Relaxed structures: Fm-3m DyH2(110) on Fm-3m ScB12(110)

2 cells of DyH2(110) on 1 of ScB12(110), with [001] along [1-10]; the film is strained by +1.2% and +1.2% in the plane and −0.4% along its normal. The learned potential PET-MAD placed the film on the substrate, for up to three pairs of terminations. DFT then relaxed up to 6 Å on each side of the interface, with the rest of the substrate held and the rest of the film rigid, and the same atoms of each slab alone.

The strained slab of Fm-3m DyH2(110) alone (14 Dy and 28 H atoms), relaxed in r2SCAN+rVV10:
42
Lattice="5.2314 0 0 0 7.3983 0 0 0 25.6" pbc="T T F"
H 1.322 3.689 7.282
H 3.818 3.689 7.282
H 1.322 7.388 7.282
H 3.818 7.388 7.282
Dy 2.57 1.84 7.554
Dy 2.57 5.539 7.554
Dy 5.186 3.69 9.139
Dy 5.186 7.389 9.139
H 1.216 1.84 9.174
H 3.924 1.84 9.174
H 1.216 5.54 9.174
H 3.924 5.54 9.174
Dy 2.57 1.841 10.982
H 1.25 3.691 10.995
H 3.889 3.691 10.994
Dy 2.57 5.54 10.982
H 1.25 7.39 10.995
H 3.889 7.39 10.994
H 1.255 1.843 12.801
H 3.885 1.843 12.8
Dy 5.185 3.691 12.8
H 1.255 5.542 12.801
H 3.885 5.542 12.8
Dy 5.185 7.39 12.8
Dy 2.571 1.841 14.616
H 1.251 3.693 14.628
H 3.89 3.693 14.629
Dy 2.571 5.54 14.616
H 1.251 7.392 14.628
H 3.89 7.392 14.629
H 3.906 1.838 16.45
H 3.906 5.537 16.45
H 1.237 1.836 16.452
Dy 5.187 3.685 16.51
H 1.237 5.535 16.452
Dy 5.187 7.384 16.51
Dy 2.574 1.833 18.097
Dy 2.574 5.532 18.097
H 1.343 3.688 18.411
H 3.804 3.683 18.407
H 1.343 7.387 18.411
H 3.804 7.382 18.407

The interface (48 B, 14 Dy, 28 H and 4 Sc atoms), relaxed in r2SCAN+rVV10:
94
Lattice="5.2314 0 0 0 7.3983 0 0 0 35.84" pbc="T T F"
Sc 0.185 0.001 6.931
B 2.054 3.696 6.932
B 3.661 3.702 7.016
B 4.502 2.266 7.371
B 4.503 5.135 7.37
B 0.916 2.587 7.485
B 0.918 4.817 7.487
B 2.35 0.004 7.606
B 3.625 1.009 8.194
B 3.624 6.394 8.192
B 4.913 3.701 8.302
B 1.843 1.398 8.382
B 1.844 6.004 8.383
B 0.995 0.001 9.246
B 4.506 0.001 9.291
Sc 2.582 3.699 9.433
B 5.098 3.701 10.024
B 1.77 1.331 10.127
B 3.522 1.26 10.054
B 1.771 6.068 10.127
B 3.521 6.141 10.053
B 4.347 2.42 10.948
B 0.875 2.504 10.923
B 0.874 4.896 10.925
B 4.345 4.98 10.947
B 2.589 0.001 10.953
Sc 0.075 0 11.738
B 1.817 3.699 11.869
B 3.542 3.705 11.958
B 2.448 0.005 12.697
B 4.37 2.291 12.682
B 0.891 2.523 12.732
B 0.895 4.871 12.742
B 4.377 5.117 12.679
B 4.945 3.694 13.52
B 3.566 1.087 13.579
B 1.765 1.348 13.566
B 1.77 6.049 13.579
B 3.578 6.342 13.559
Sc 2.584 3.695 14.349
B 4.54 0.021 14.586
B 0.993 0.007 14.657
B 4.895 3.724 15.234
B 1.795 1.479 15.284
B 1.78 5.935 15.294
B 3.58 1.082 15.536
B 3.558 6.362 15.504
B 2.197 0.001 16.031
B 0.89 2.825 16.054
B 0.905 4.564 16.09
B 4.592 5.186 16.148
B 4.469 2.382 16.354
H 4.052 2.993 17.425
Dy 2.348 1.676 17.841
Dy 2.373 5.647 17.844
H 3.525 7.358 18.234
H 1.271 7.319 18.339
H 2.119 3.634 19.152
Dy 5.083 3.614 19.534
H 3.73 5.425 19.631
H 0.976 1.738 19.678
H 3.73 1.802 19.659
H 1.005 5.491 19.68
Dy 4.974 7.292 19.746
H 1.046 3.612 21.406
H 3.751 3.608 21.377
Dy 2.385 1.789 21.485
Dy 2.385 5.435 21.482
H 1.129 7.312 21.488
H 3.636 7.314 21.502
H 1.073 1.764 23.269
H 3.704 1.764 23.268
Dy 5.004 3.613 23.268
H 1.073 5.463 23.269
H 3.704 5.463 23.268
Dy 5.004 7.312 23.268
Dy 2.39 1.762 25.084
H 1.07 3.614 25.095
H 3.709 3.614 25.097
Dy 2.39 5.461 25.084
H 1.07 7.313 25.095
H 3.709 7.313 25.097
H 1.055 1.758 26.92
H 3.725 1.759 26.918
H 1.055 5.457 26.92
H 3.725 5.458 26.918
Dy 5.006 3.607 26.978
Dy 5.006 7.306 26.978
Dy 2.393 1.754 28.565
Dy 2.393 5.453 28.565
H 1.162 3.609 28.879
H 3.623 3.604 28.874
H 1.162 7.308 28.879
H 3.623 7.304 28.874
